Relaxed crystal structures

LiZnAl3As4 (P63mc), relaxed in HSE06+D3:
{"group": "P6_3mc", "cell": {"a": 8.005, "c": 6.522}, "sites": [["Li", "2a", 0, 0, 0.21], ["Zn", "2b", "1/3", "2/3", -0.0045], ["Al", "6c", 0.8287, 0.1713, -0.0041], ["As", "2b", "1/3", "2/3", 0.3678], ["As", "6c", 0.8343, 0.1657, 0.3742]]}

LiCdAl3As4 (P63mc), relaxed in HSE06+D3:
{"group": "P6_3mc", "cell": {"a": 8.149, "c": 6.613}, "sites": [["Li", "2a", 0, 0, 0.2], ["Cd", "2b", "1/3", "2/3", 0.0018], ["Al", "6c", 0.8308, 0.1692, -0.0022], ["As", "2b", "1/3", "2/3", 0.3931], ["As", "6c", 0.8403, 0.1597, 0.3713]]}

LiMgGa3As4 (P63mc), relaxed in HSE06+D3:
{"group": "P6_3mc", "cell": {"a": 8.107, "c": 6.612}, "sites": [["Li", "2a", 0, 0, 0.2], ["Mg", "2b", "1/3", "2/3", -0.0073], ["Ga", "6c", 0.8306, 0.1694, -0.0047], ["As", "2b", "1/3", "2/3", 0.3784], ["As", "6c", 0.8375, 0.1625, 0.3697]]}

LiMgGa3As4 (P-43m), relaxed in HSE06+D3:
{"group": "P-43m", "cell": {"a": 5.742}, "sites": [["Mg", "1a", 0, 0, 0], ["Li", "1b", 0.5, 0.5, 0.5], ["Ga", "3c", 0, 0.5, 0.5], ["As", "4e", 0.2521, 0.2521, 0.2521]]}

LiZn4AsSe3 (P63mc), relaxed in HSE06+D3:
{"group": "P6_3mc", "cell": {"a": 8.063, "c": 6.525}, "sites": [["Li", "2a", 0, 0, 0.2], ["Zn", "2b", "1/3", "2/3", 0.0244], ["Zn", "6c", 0.8217, 0.1783, 0.0185], ["As", "2b", "1/3", "2/3", 0.3869], ["Se", "6c", 0.8379, 0.1621, 0.4004]]}

MgZn4As3Br (P63mc), relaxed in r2SCAN:
{"group": "P6_3mc", "cell": {"a": 8.204, "c": 6.822}, "sites": [["Mg", "2a", 0, 0, 0.21], ["Zn", "2b", "1/3", "2/3", -0.0677], ["Zn", "6c", 0.8345, 0.1655, 0.0116], ["Br", "2b", "1/3", "2/3", 0.3751], ["As", "6c", 0.8346, 0.1654, 0.3821]]}

NaZn4AsTe3 (P63mc), relaxed in r2SCAN:
{"group": "P6_3mc", "cell": {"a": 8.67, "c": 7.086}, "sites": [["Na", "2a", 0, 0, 0.18], ["Zn", "2b", "1/3", "2/3", 0.0675], ["Zn", "6c", 0.815, 0.185, 0.0229], ["As", "2b", "1/3", "2/3", 0.405], ["Te", "6c", 0.83, 0.17, 0.4105]]}

NaZn4AsTe3 (P63mc), relaxed in HSE06+D3:
{"group": "P6_3mc", "cell": {"a": 8.547, "c": 6.987}, "sites": [["Na", "2a", 0, 0, 0.18], ["Zn", "2b", "1/3", "2/3", 0.0642], ["Zn", "6c", 0.8158, 0.1842, 0.0218], ["As", "2b", "1/3", "2/3", 0.4035], ["Te", "6c", 0.8302, 0.1698, 0.4095]]}

NaZn4SbTe3 (P63mc), relaxed in r2SCAN:
{"group": "P6_3mc", "cell": {"a": 8.855, "c": 7.203}, "sites": [["Na", "2a", 0, 0, 0.18], ["Zn", "2b", "1/3", "2/3", 0.0404], ["Zn", "6c", 0.8219, 0.1781, 0.022], ["Sb", "2b", "1/3", "2/3", 0.3972], ["Te", "6c", 0.8324, 0.1676, 0.4047]]}

CuZn4AsTe3 (P63mc), relaxed in HSE06+D3:
{"group": "P6_3mc", "cell": {"a": 8.435, "c": 7.029}, "sites": [["Cu", "2a", 0, 0, 0.345], ["Zn", "2b", "1/3", "2/3", -0.0514], ["Zn", "6c", 0.8198, 0.1802, -0.1105], ["As", "2b", "1/3", "2/3", 0.2818], ["Te", "6c", 0.8276, 0.1724, 0.2682]]}

NaZnAl3As4 (P63mc), relaxed in r2SCAN:
{"group": "P6_3mc", "cell": {"a": 8.226, "c": 6.65}, "sites": [["Na", "2a", 0, 0, 0.18], ["Zn", "2b", "1/3", "2/3", -0.0051], ["Al", "6c", 0.825, 0.175, -0.0042], ["As", "2b", "1/3", "2/3", 0.3648], ["As", "6c", 0.8315, 0.1685, 0.3776]]}

KZn4AsTe3 (P63mc), relaxed in r2SCAN:
{"group": "P6_3mc", "cell": {"a": 8.888, "c": 7.161}, "sites": [["K", "2a", 0, 0, 0.18], ["Zn", "2b", "1/3", "2/3", 0.0585], ["Zn", "6c", 0.8095, 0.1905, 0.0215], ["As", "2b", "1/3", "2/3", 0.3936], ["Te", "6c", 0.8247, 0.1753, 0.4062]]}

NaCuZn3Te4 (P63mc), relaxed in HSE06+D3:
{"group": "P6_3mc", "cell": {"a": 8.62, "c": 7.014}, "sites": [["Na", "2a", 0, 0, 0.18], ["Cu", "2b", "1/3", "2/3", 0.0145], ["Zn", "6c", 0.8258, 0.1742, 0.0127], ["Te", "2b", "1/3", "2/3", 0.3766], ["Te", "6c", 0.8289, 0.1711, 0.3956]]}
